Relaxed point defects in CdBiSb (P1)

Each is one defect in a periodic cell, named by the atoms that it adds and removes. Nearby atoms may have rearranged, and its site needn't be the most stable one. Unless it was free, the lattice is the bulk crystal's, which may come from another functional.

One interstitial H atom (Bi4Cd4HSb4), relaxed in r2SCAN+rVV10 with the lattice free:
13
Lattice="-2.2535 1.6688 -6.3204 -4.1239 -6.4149 -0.0361 -6.4109 -1.5178 6.3073" pbc="T T T"
Sb -4.204 -1.445 -4.073
Bi -6.461 -4.762 -1.93
Bi -6.434 -1.631 -1.813
Bi -2.184 -1.721 -1.707
H -4.301 -4.896 -0.348
Cd -8.456 -6.298 0.115
Cd -8.484 -0.158 0.148
Cd -8.475 -3.213 0.237
Cd -4.169 -3.05 0.268
Sb -6.19 -6.639 2.17
Sb -10.527 -6.55 2.229
Sb -6.274 -3.001 2.248
Bi -8.21 -6.336 4.358
